Relaxed structures from a DFT study of an interstitial O2 molecule in amorphous Ga-Zn oxide (Ga:Zn = 5:1)

They can include metastable forms and reference structures, such as a clean host or a free molecule. Learned potentials proposed many of the starting structures, and made any amorphous part.

A periodic cell (Ga60O104Zn12, charge -2), relaxed in HSE06:
176
Lattice="12.78 0 0 0 12.78 0 0 0 12.78" pbc="T T T"
O 0.831 11.321 0.145
Zn 9.528 3.984 0.201
O 11.66 0.214 0.312
Ga 9.929 8.787 0.301
O 1.612 4.644 0.407
O 12.025 5.82 0.424
Ga 0.953 6.515 0.365
O 6.784 5.224 0.461
O 10.968 10.336 0.627
O 5.166 2.361 0.697
O 8.275 7.822 0.716
Ga 7.152 9.3 0.679
O 8.336 2.463 0.821
O 0.646 8.511 0.771
O 11.005 2.845 0.938
Ga 0.182 3.373 0.967
O 2.799 0.153 1.066
Zn 4.931 4.345 1.285
Ga 8.01 12.409 1.418
Ga 7.953 6.207 1.475
Ga 0.374 12.688 1.473
Zn 4.6 0.573 1.582
O 9.509 5.322 1.587
Ga 4.565 7.569 1.593
Ga 6.729 2.347 1.66
O 7.742 10.65 1.885
O 10.689 8.309 2.001
O 0.715 1.824 2.061
O 6.106 8.431 2.117
Ga 9.753 2.18 2.243
Zn 10.943 6.419 2.181
O 1.505 6.643 2.185
O 3.339 8.839 2.245
O 9.421 0.324 2.34
O 6.658 0.6 2.284
O 4.437 5.938 2.286
Ga 1.525 8.476 2.346
O 2.144 12.49 2.273
Ga 11.527 9.981 2.404
O 12.731 4.294 2.663
O 6.041 3.532 2.846
O 12.231 11.824 2.813
O 4.713 11.84 2.978
O 7.3 6.21 3.208
O 3.824 1.743 3.279
Ga 1.495 5.204 3.257
Ga 2.004 1.641 3.437
O 0.3 9.277 3.414
O 8.725 3.295 3.455
O 11.01 1.719 3.649
Ga 8.433 10.401 3.561
O 10.207 10.666 3.611
Ga 10.73 12.537 3.642
Ga 6.726 7.901 3.847
Ga 12.306 2.948 3.907
O 2.961 4.331 3.918
Ga 7.153 4.53 3.962
Ga 3.892 9.073 4.037
O 8.404 8.671 4.147
Ga 3.267 12.014 4.099
Ga 5.955 12.706 4.065
Zn 4.28 5.8 4.266
O 10.793 6.557 4.255
Ga 4.822 2.803 4.429
O 7.489 11.687 4.525
O 5.588 9.356 4.59
O 2.683 10.315 4.597
O 1.795 0.226 4.673
O 1.115 2.71 4.735
O 3.318 7.449 4.661
O 6.332 1.627 4.857
O 0.91 5.544 4.992
Ga 9.871 7.942 5.049
Ga 9.484 3.569 5.087
O 5.543 4.468 5.053
Ga 0.954 9.82 5.05
O 11.273 3.893 5.235
Ga 11.923 5.611 5.32
O 4.517 12.544 5.439
O 8.223 4.85 5.536
O 10.401 12.479 5.513
O 6.295 7.221 5.56
Ga 2.215 4.066 5.7
O 11.222 8.896 5.865
O 0.141 11.143 5.95
O 3.707 2.615 6.056
O 1.164 8.306 6.135
Ga 0.85 0.018 6.246
O 9.095 2.193 6.223
Ga 7.664 11.445 6.332
Ga 5.675 8.869 6.449
Zn 10.971 10.807 6.447
Ga 7.278 1.691 6.456
O 3.323 5.463 6.515
Ga 7.488 6.216 6.544
Ga 2.731 7.223 6.487
O 8.95 7.403 6.625
Ga 3.872 0.878 6.747
Ga 10.48 1.049 6.694
O 8.999 10.287 6.684
O 12.36 1.344 6.815
Zn 5 4.409 7.035
Ga 12.37 8.007 7.004
O 6.16 10.609 7.005
O 11.86 6.226 7.068
O 3.998 8.508 7.107
O 2.258 0.136 7.413
O 7.351 0.109 7.358
O 6.364 2.869 7.417
O 1.381 3.945 7.375
Ga 8.528 8.864 7.73
Ga 0.066 2.76 7.931
O 6.336 5.731 7.908
O 6.78 8.375 8.014
O 11.76 11.405 8.305
O 4.596 0.302 8.383
O 10.038 0.961 8.463
O 11.268 3.627 8.456
O 2.096 7.47 8.529
Ga 5.806 11.66 8.505
Ga 11.217 5.453 8.621
O 12.116 8.588 8.683
Ga 3.283 9.05 8.739
O 1.885 10.34 8.696
Ga 2.607 3.679 8.855
O 4.43 3.721 8.898
Ga 2.936 12.003 8.975
O 9.671 6.364 9.075
Ga 5.961 7.125 9.062
Ga 0.119 10.213 9.109
O 1.341 2.325 9.178
Ga 6.231 3.046 9.205
O 4.311 10.669 9.236
Zn 9.676 2.692 9.344
O 9.135 9.361 9.356
O 8.024 3.791 9.456
Ga 11.057 12.618 9.472
Zn 10.579 8.2 9.8
Ga 1.342 6.564 9.921
O 4.554 8.035 9.874
O 7.02 11.446 10
Ga 8.454 5.426 10.12
O 12.277 5.998 10.052
O 2.161 4.928 10.15
O 12.257 0.725 10.508
O 6.848 6.36 10.536
O 2.19 12.65 10.515
Ga 8.692 10.671 10.589
O 6.342 1.998 10.672
Ga 1.282 1.478 10.808
O 10.246 11.661 10.821
O 12.638 10.096 10.925
O 9.788 2.103 11.195
O 2.878 2.424 11.371
O 9.716 5.057 11.416
O 1.493 7.36 11.55
Ga 4.492 8.975 11.493
Zn 4.669 1.773 11.648
Ga 11.192 6.128 11.633
Zn 7.978 1.638 11.666
O 10.676 7.864 11.654
Ga 6.18 11.738 11.658
Ga 2.699 4.187 11.781
O 2.933 9.852 11.756
Ga 11.374 1.664 12.017
O 0.225 2.58 12.04
Ga 5.725 5.958 11.971
O 4.396 4.744 12.128
Ga 1.162 9.46 12.103
Ga 11.769 11.377 12.129
O 4.696 12.617 12.095
O 8.532 9.845 12.183
Zn 2.816 11.819 12.184
O 5.843 9.987 12.271
O 7.633 12.617 12.432
O 4.82 7.49 12.552
